Relaxed structures: P4/nmm LaOCl(001) on Fm-3m MgO(100)

1 cell of LaOCl(001) on 2 of MgO(100), with [010] along [001]; the film is strained by +2.1% and +2.1% in the plane and −2.2% along its normal. The learned potential PET-MAD placed the film on the substrate, for up to three pairs of terminations. DFT then relaxed up to 6 Å on each side of the interface, with the rest of the substrate held and the rest of the film rigid, and the same atoms of each slab alone.

The interface (6 Cl, 6 La, 18 Mg and 24 O atoms), relaxed in r2SCAN+rVV10:
54
Lattice="2.9591 2.9591 0 -2.9591 2.9591 0 0 0 51.84" pbc="T T F"
O 1.477 1.479 6.782
Mg -0.003 2.959 6.798
Mg 2.956 2.959 6.798
O 1.477 4.438 6.782
Mg 1.477 1.479 8.886
O -0.003 2.958 8.905
O 2.956 2.959 8.905
Mg 1.477 4.439 8.886
O 1.478 1.479 10.998
Mg -0.002 2.959 10.98
Mg 2.957 2.959 10.98
O 1.478 4.438 10.998
O 0 0 13.081
Mg -1.48 1.48 13.081
Mg 1.48 1.48 13.081
O 0 2.959 13.081
Mg 0 0 15.173
O -1.48 1.48 15.173
O 1.48 1.48 15.173
Mg 0 2.959 15.173
O 0 0 17.265
Mg -1.48 1.48 17.265
Mg 1.48 1.48 17.265
O 0 2.959 17.265
O -1.479 1.479 19.367
O 1.48 1.479 19.367
Mg -2.959 2.959 19.37
Mg 0 2.959 19.363
Mg -1.479 1.479 21.473
O -2.958 2.958 21.474
O 0.001 2.959 21.461
Mg -1.479 4.438 21.473
Mg 0.001 2.958 23.509
O -1.478 1.478 23.599
Mg -2.958 2.958 23.618
O -1.479 4.438 23.599
Cl -2.947 2.949 26.448
La 0.013 2.952 27.775
O -1.467 1.47 28.95
O -1.467 4.43 28.95
La -2.947 2.951 30.12
Cl 0.014 2.949 31.434
Cl -2.946 2.951 33.211
La 0.011 2.952 34.522
O -1.469 1.472 35.691
O -1.469 4.43 35.694
La -2.947 2.953 36.863
Cl 0.014 2.949 38.175
Cl -2.946 2.951 39.951
La 0.013 2.955 41.287
O -1.465 1.474 42.449
O -1.463 4.432 42.45
La -2.944 2.955 43.62
Cl 0.014 2.95 45.007

The strained slab of P4/nmm LaOCl(001) alone (6 Cl, 6 La and 6 O atoms), relaxed in r2SCAN+rVV10:
18
Lattice="2.9591 2.9591 0 -2.9591 2.9591 0 0 0 32" pbc="T T F"
Cl -2.937 2.944 6.71
La 0.019 2.948 8.084
O -1.46 1.466 9.255
O -1.46 4.426 9.255
La -2.94 2.947 10.426
Cl 0.019 2.944 11.744
Cl -2.941 2.946 13.521
La 0.016 2.947 14.832
O -1.464 1.467 16.001
O -1.464 4.425 16.004
La -2.942 2.948 17.173
Cl 0.019 2.944 18.485
Cl -2.941 2.946 20.261
La 0.018 2.949 21.597
O -1.46 1.469 22.759
O -1.458 4.427 22.76
La -2.939 2.95 23.93
Cl 0.019 2.945 25.317
